Relaxed surfaces of Mo2B2O9 (P21/c)

Miller indices refer to the conventional cell with roughly a = 3.9 Å, b = 4.2 Å, c = 20.5 Å, beta = 98.0°. A slab's termination, or an adsorbate's site, needn't be the most stable one. Unless it was free, the lattice is the bulk crystal's, which may come from another functional.

A (10-2) slab (12 B, 12 Mo and 54 O atoms), relaxed in r2SCAN:
78
Lattice="4.2077 0 0 0 20.8704 0 0 0 26.9171" pbc="T T F"
O 4.02 1.532 7.184
O 2.291 11.968 7.184
Mo 3.802 1.84 8.813
Mo 2.51 12.275 8.813
O 4.178 3.685 8.86
O 2.134 14.12 8.86
O 2.093 1.799 9.022
O 0.011 12.234 9.022
B 0.484 4.819 9.375
O 2.106 10.431 9.432
B 1.619 15.254 9.375
O 4.206 20.866 9.432
O 1.835 4.93 9.543
O 0.269 15.365 9.543
O 3.943 5.928 9.675
B 2.594 6.047 9.651
O 2.075 7.319 9.699
O 2.369 16.363 9.675
B 3.718 16.483 9.651
O 0.029 17.754 9.699
Mo 1.68 8.982 10.406
O 4.185 8.982 10.369
Mo 0.424 19.418 10.406
O 2.127 19.417 10.369
O 4.104 2.151 11.043
O 2.207 12.586 11.043
O 2.055 9.108 12.1
O 0.049 19.543 12.1
O 0.006 4.432 12.544
O 2.098 14.867 12.544
Mo 3.83 2.578 12.695
Mo 2.481 13.013 12.695
O 2.129 2.596 12.835
O 4.183 13.031 12.835
B 0.5 5.54 13.157
O 1.851 5.728 13.166
B 1.603 15.975 13.157
O 0.252 16.164 13.166
O 0 0.905 13.459
O 2.104 11.34 13.459
O 3.955 6.516 13.751
B 2.604 6.705 13.76
O 2.356 16.952 13.751
B 3.707 17.14 13.76
O 0.025 9.649 14.082
O 2.079 20.084 14.082
Mo 1.727 9.667 14.222
Mo 0.377 20.102 14.222
O 2.11 7.812 14.373
O 4.202 18.248 14.373
O 4.159 3.137 14.817
O 2.153 13.572 14.817
O 2.001 10.094 15.874
O 0.103 20.529 15.874
O 2.081 3.263 16.548
Mo 3.784 3.262 16.511
O 0.023 13.698 16.548
Mo 2.528 13.698 16.511
O 4.179 4.926 17.219
O 1.839 6.317 17.242
O 2.133 15.361 17.219
O 0.265 16.752 17.242
B 0.49 6.197 17.266
B 1.614 16.633 17.266
O 3.938 7.315 17.374
O 2.373 17.75 17.374
O 0.002 1.814 17.485
B 2.588 7.426 17.543
O 2.102 12.249 17.485
B 3.723 17.861 17.543
O 2.115 0.011 17.896
O 4.196 10.446 17.896
O 2.074 8.56 18.058
Mo 1.698 10.405 18.104
O 0.03 18.995 18.058
Mo 0.406 20.84 18.104
O 0.188 0.277 19.734
O 1.916 10.712 19.734
